Relaxed structures: Pmn21 Ag3PS4(110) on Pmc21 ScAlN2(010) [wurtzite (10-10)]

1 cell of Ag3PS4(110) on 4 of ScAlN2(010), with [001] along [100]; the film is strained by +2.4% and −3.3% in the plane and +0.6% along its normal. The learned potential PET-MAD placed the film on the substrate, for up to three pairs of terminations. DFT then relaxed up to 6 Å on each side of the interface, with the rest of the substrate held and the rest of the film rigid, and the same atoms of each slab alone.

The interface (30 Ag, 32 Al, 64 N, 10 P, 40 S and 32 Sc atoms), relaxed in r2SCAN+rVV10:
208
Lattice="6.6435 0 0 0 9.8678 0 0 0 61.44" pbc="T T F"
N 3.315 2.862 6.913
N 6.637 2.862 6.913
Sc 3.316 4.903 6.888
Sc 6.638 4.903 6.888
N 3.315 7.796 6.913
N 6.637 7.796 6.913
Sc 3.316 9.837 6.888
Sc 6.638 9.837 6.888
Al 1.654 2.433 7.75
Al 4.976 2.433 7.75
Al 1.654 7.367 7.75
Al 4.976 7.367 7.75
N 1.654 0.511 7.895
N 4.976 0.511 7.895
N 1.654 5.445 7.895
N 4.976 5.445 7.895
N 1.655 2.97 9.565
N 4.977 2.97 9.565
N 1.655 7.904 9.565
N 4.977 7.904 9.565
Al 1.656 4.844 9.684
Al 4.978 4.844 9.684
Al 1.656 9.778 9.684
Al 4.978 9.778 9.684
N 3.317 0.309 10.59
N 6.639 0.309 10.59
Sc 3.318 2.473 10.637
Sc 6.64 2.473 10.637
N 3.317 5.243 10.59
N 6.639 5.243 10.59
Sc 3.318 7.407 10.637
Sc 6.64 7.407 10.637
Sc 0 0.003 12.706
Sc 3.322 0.003 12.706
Sc 0 4.937 12.706
Sc 3.322 4.937 12.706
N 0 2.775 12.754
N 3.322 2.775 12.754
N 0 7.709 12.754
N 3.322 7.709 12.754
Al 1.661 2.375 13.681
Al 4.983 2.375 13.681
Al 1.661 7.309 13.681
Al 4.983 7.309 13.681
N 1.661 0.497 13.8
N 4.983 0.497 13.8
N 1.661 5.431 13.8
N 4.983 5.431 13.8
N 1.661 2.964 15.452
N 4.983 2.964 15.452
N 1.661 7.898 15.452
N 4.983 7.898 15.452
Al 1.661 4.842 15.571
Al 4.983 4.842 15.571
Al 1.661 9.776 15.571
Al 4.983 9.776 15.571
N 0 0.308 16.498
N 3.322 0.308 16.498
Sc 0 2.47 16.546
Sc 3.322 2.47 16.546
N 0 5.242 16.498
N 3.322 5.242 16.498
Sc 0 7.404 16.546
Sc 3.322 7.404 16.546
Sc 0 0.003 18.622
Sc 3.322 0.003 18.622
Sc 0 4.937 18.622
Sc 3.322 4.937 18.622
N 0 2.775 18.669
N 3.322 2.775 18.669
N 0 7.709 18.669
N 3.322 7.709 18.669
Al 1.661 2.375 19.597
Al 4.983 2.375 19.597
Al 1.661 7.309 19.597
Al 4.983 7.309 19.597
N 1.661 0.497 19.715
N 4.983 0.497 19.715
N 1.661 5.431 19.715
N 4.983 5.431 19.715
N 1.661 2.964 21.368
N 4.983 2.964 21.368
N 1.661 7.898 21.368
N 4.983 7.898 21.368
Al 1.661 4.842 21.487
Al 4.983 4.842 21.487
Al 1.661 9.776 21.487
Al 4.983 9.776 21.487
N 0 0.308 22.414
N 3.322 0.308 22.414
N 0 5.242 22.414
N 3.322 5.242 22.414
Sc 0 2.47 22.462
Sc 3.322 2.47 22.462
Sc 0 7.404 22.462
Sc 3.322 7.404 22.462
Sc 0.006 0.008 24.537
Sc 3.319 4.936 24.53
Sc 6.637 4.931 24.517
Sc 3.326 9.865 24.517
N 0.004 2.776 24.573
N 3.324 2.79 24.592
N 0.001 7.718 24.591
N 3.325 7.702 24.572
Al 1.654 2.377 25.516
Al 4.996 2.373 25.507
Al 1.669 7.303 25.497
Al 4.979 7.307 25.509
N 1.683 0.501 25.595
N 4.974 0.496 25.593
N 1.647 5.423 25.596
N 4.984 5.428 25.602
N 1.597 2.94 27.318
N 5.054 2.942 27.297
N 1.742 7.907 27.276
N 4.935 7.909 27.296
Al 1.598 4.847 27.368
Al 5.035 4.847 27.374
Al 1.714 9.821 27.382
Al 4.958 9.814 27.382
N 0.016 0.226 28.193
N 3.313 5.191 28.198
N 6.642 5.501 28.195
N 3.339 0.462 28.261
Sc 0.022 7.686 28.331
Sc 3.35 2.579 28.354
Sc 3.319 7.273 28.374
Sc 0.009 2.269 28.462
Ag 2.26 4.738 30.215
Ag 5.9 5.617 30.217
Ag 3.342 0.17 30.417
S 4.86 3.311 30.603
S 1.995 7.153 30.756
S 1.514 2.529 30.917
S 5.767 0.408 31.716
P 6.259 2.332 31.743
S 5.214 7.077 32.048
P 3.199 7.332 32.416
S 2.87 9.275 32.956
Ag 0.464 9.029 33.398
S 6.284 3.26 33.615
S 2.461 5.941 33.775
Ag 6.485 5.926 33.917
Ag 3.937 3.963 33.968
Ag 3.404 9.68 35.39
Ag 0.363 1.703 35.533
S 5.887 9.374 35.504
S 2.778 2.249 35.601
Ag 3.667 6.229 36.01
S 6.127 6.22 36.491
P 0.121 8.14 36.896
S 2.156 8.18 36.928
S 5.478 2.735 37.449
P 3.442 2.768 37.485
S 2.801 4.689 37.884
Ag 0.346 4.69 38.375
S 6.099 8.661 38.777
Ag 3.684 9.203 38.84
S 2.567 1.534 38.877
Ag 6.643 1.268 39.162
Ag 3.321 5.191 40.316
S 5.887 4.92 40.61
Ag 0.363 7.117 40.64
S 2.778 7.663 40.708
Ag 3.667 1.775 41.117
S 6.127 1.766 41.598
P 0.121 3.686 42.002
S 2.156 3.726 42.034
S 5.478 8.149 42.555
P 3.442 8.182 42.591
S 2.801 0.235 42.991
Ag 0.346 0.236 43.482
S 6.099 4.207 43.884
Ag 3.684 4.748 43.947
S 2.567 6.948 43.984
Ag 6.643 6.682 44.269
Ag 3.321 0.737 45.423
S 5.887 0.466 45.717
Ag 0.363 2.663 45.747
S 2.778 3.208 45.815
Ag 3.667 7.189 46.224
S 6.127 7.18 46.705
P 0.121 9.099 47.109
S 2.156 9.14 47.141
P 3.442 3.728 47.698
S 5.478 3.695 47.662
S 2.801 5.649 48.098
Ag 0.346 5.65 48.588
S 6.099 9.62 48.991
Ag 3.684 0.294 49.053
S 2.567 2.493 49.091
Ag 6.643 2.228 49.376
Ag 3.392 6.291 50.523
S 5.949 6.231 50.764
Ag 0.379 8.532 51.18
S 2.889 8.758 51.167
Ag 3.358 2.582 51.436
S 5.867 3.006 51.61
S 2.05 4.733 52.094
P 0.005 4.845 52.127
Ag 0.611 1.306 52.692
P 3.535 9.31 53.082
S 5.589 9.321 53.234
S 2.888 1.328 53.535
Ag 3.665 5.985 53.542
S 5.981 5.248 54.016
Ag 0.534 7.44 53.974
S 2.824 8.091 54.568

The strained slab of Pmn21 Ag3PS4(110) alone (30 Ag, 10 P and 40 S atoms), relaxed in r2SCAN+rVV10:
80
Lattice="6.6435 0 0 0 9.8678 0 0 0 38.4" pbc="T T F"
S 6.13 3.865 6.967
Ag 3.829 4.498 7.54
S 2.715 6.736 7.464
Ag 0.431 5.95 7.937
S 6.216 0.719 7.973
S 2.266 2.611 8.251
P 0.193 2.61 8.425
Ag 3.913 0.765 8.755
P 3.366 7.095 9.369
S 5.417 7.176 9.387
S 2.622 8.929 9.956
Ag 0.124 9.301 10.044
Ag 3.706 3.377 10.312
S 6.205 3.154 10.352
S 2.639 5.685 10.699
Ag 0.073 5.605 10.951
Ag 3.416 9.685 12.247
Ag 0.374 1.705 12.417
S 5.897 9.376 12.388
S 2.789 2.251 12.486
Ag 3.678 6.231 12.895
S 6.137 6.222 13.376
P 0.131 8.141 13.78
S 2.167 8.182 13.812
S 5.489 2.737 14.333
P 3.453 2.77 14.369
S 2.811 4.691 14.769
Ag 0.357 4.692 15.259
S 6.109 8.662 15.662
Ag 3.694 9.204 15.725
S 2.578 1.536 15.761
Ag 0.01 1.27 16.047
Ag 3.332 5.192 17.2
S 5.897 4.922 17.495
Ag 0.374 7.119 17.524
S 2.789 7.664 17.592
Ag 3.678 1.777 18.002
S 6.137 1.768 18.482
P 0.131 3.687 18.887
S 2.167 3.728 18.919
S 5.489 8.151 19.44
P 3.453 8.183 19.476
S 2.811 0.236 19.875
Ag 0.357 0.238 20.366
S 6.109 4.208 20.768
Ag 3.694 4.75 20.831
S 2.578 6.949 20.868
Ag 0.01 6.684 21.153
Ag 3.332 0.738 22.307
S 5.897 0.468 22.601
Ag 0.374 2.665 22.631
S 2.789 3.21 22.699
Ag 3.678 7.19 23.108
S 6.137 7.182 23.589
P 0.131 9.101 23.993
S 2.167 9.141 24.025
S 5.489 3.696 24.546
P 3.453 3.729 24.582
S 2.811 5.65 24.982
Ag 0.357 5.652 25.473
Ag 3.694 0.296 25.938
S 6.109 9.622 25.875
S 2.578 2.495 25.975
Ag 0.01 2.23 26.26
Ag 3.403 6.293 27.407
S 5.96 6.232 27.648
Ag 0.389 8.533 28.065
S 2.9 8.759 28.052
Ag 3.369 2.584 28.321
S 5.877 3.008 28.494
S 2.06 4.735 28.978
P 0.016 4.847 29.012
Ag 0.622 1.307 29.576
P 3.546 9.312 29.966
S 5.599 9.322 30.118
S 2.898 1.33 30.419
Ag 3.675 5.987 30.426
S 5.991 5.25 30.901
Ag 0.544 7.442 30.858
S 2.834 8.093 31.452
